Relaxed crystal structures

ZnGe(BO3)2 (R-3), relaxed in r2SCAN:
{"group": "R-3", "cell": {"a": 4.585, "c": 14.393}, "sites": [["Zn", "3a", 0, 0, 0], ["Ge", "3b", 0, 0, 0.5], ["B", "6c", 0, 0, 0.2421], ["O", "18f", 0.2874, -0.0238, 0.2439]]}

Zn4PdO5 (P42/mmc), relaxed in r2SCAN:
{"group": "P4_2/mmc", "cell": {"a": 3.186, "c": 23.589}, "sites": [["Pd", "2c", 0, 0.5, 0], ["Zn", "4i", 0, 0.5, 0.3971], ["Zn", "4i", 0, 0.5, 0.201], ["O", "4g", 0, 0, 0.0555], ["O", "4h", 0.5, 0.5, 0.152], ["O", "2e", 0, 0, 0.25]]}

MgZn7Pd2O10 (P-4m2), relaxed in r2SCAN:
{"group": "P-4m2", "cell": {"a": 3.19, "c": 23.535}, "sites": [["Zn", "1a", 0, 0, 0], ["O", "2g", 0, 0.5, 0.951], ["Zn", "2f", 0.5, 0.5, 0.0982], ["O", "2g", 0, 0.5, 0.1456], ["Pd", "2e", 0, 0, 0.2011], ["O", "2g", 0, 0.5, 0.2567], ["Zn", "2f", 0.5, 0.5, 0.3041], ["O", "2g", 0, 0.5, 0.6468], ["Zn", "2e", 0, 0, 0.4023], ["O", "2g", 0, 0.5, 0.4517], ["Mg", "1c", 0.5, 0.5, 0.5]]}

Zn4PdO5 (P2/m), relaxed in r2SCAN:
{"group": "P2/m", "cell": {"a": 13.864, "b": 3.202, "c": 5.412, "beta": 98.58}, "sites": [["Pd", "1b", 0, 0.5, 0], ["Pd", "1c", 0, 0, 0.5], ["Zn", "2m", 0.1816, 0, 0.0363], ["Zn", "2n", 0.2153, 0.5, 0.5526], ["Zn", "2n", 0.3754, 0.5, 0.1126], ["Zn", "2m", 0.4188, 0, 0.6331], ["O", "2m", 0.0599, 0, 0.1939], ["O", "2m", 0.151, 0, 0.6717], ["O", "2n", 0.2415, 0.5, 0.202], ["O", "2n", 0.3542, 0.5, 0.7408], ["O", "2m", 0.4375, 0, 0.2695]]}

Zn4PtO5 (P42/mmc), relaxed in r2SCAN:
{"group": "P4_2/mmc", "cell": {"a": 3.219, "c": 23.245}, "sites": [["Pt", "2c", 0, 0.5, 0], ["Zn", "4i", 0, 0.5, 0.397], ["Zn", "4i", 0, 0.5, 0.201], ["O", "4g", 0, 0, 0.0553], ["O", "4h", 0.5, 0.5, 0.1518], ["O", "2e", 0, 0, 0.25]]}

MgZn7Pd2O10 (Pmm2), relaxed in r2SCAN:
{"group": "Pmm2", "cell": {"a": 3.195, "b": 3.191, "c": 23.493}, "sites": [["Zn", "1a", 0, 0, 0], ["O", "1c", 0.5, 0, 0.0491], ["Zn", "1d", 0.5, 0.5, 0.0982], ["O", "1b", 0, 0.5, 0.1457], ["Pd", "1a", 0, 0, 0.2014], ["O", "1b", 0, 0.5, 0.2568], ["Mg", "1d", 0.5, 0.5, 0.3033], ["O", "1c", 0.5, 0, 0.3518], ["Zn", "1a", 0, 0, 0.4012], ["O", "1b", 0, 0.5, 0.4504], ["Zn", "1d", 0.5, 0.5, 0.4994], ["O", "1c", 0.5, 0, 0.5485], ["Zn", "1a", 0, 0, 0.5975], ["O", "1b", 0, 0.5, 0.6466], ["Zn", "1d", 0.5, 0.5, 0.6957], ["O", "1c", 0.5, 0, 0.7432], ["Pd", "1a", 0, 0, 0.7988], ["O", "1c", 0.5, 0, 0.8544], ["Zn", "1d", 0.5, 0.5, 0.9018], ["O", "1b", 0, 0.5, 0.951]]}

LiZn14Pd4AlO20 (P-42m), relaxed in r2SCAN:
{"group": "P-42m", "cell": {"a": 4.493, "c": 23.35}, "sites": [["Zn", "2e", 0.5, 0, 0], ["O", "4n", 0.2501, 0.2501, 0.9503], ["Zn", "2g", 0, 0, 0.0995], ["Zn", "2h", 0.5, 0.5, 0.0996], ["O", "4n", 0.2498, 0.2498, 0.1476], ["Pd", "4m", 0, 0.5, 0.2038], ["O", "4n", 0.2487, 0.2487, 0.26], ["Zn", "2g", 0, 0, 0.3087], ["Zn", "2h", 0.5, 0.5, 0.3073], ["O", "4n", 0.2525, 0.2525, 0.6421], ["Zn", "4m", 0, 0.5, 0.4077], ["O", "4n", 0.2304, 0.2304, 0.457], ["Al", "1c", 0, 0, 0.5], ["Li", "1b", 0.5, 0.5, 0.5]]}
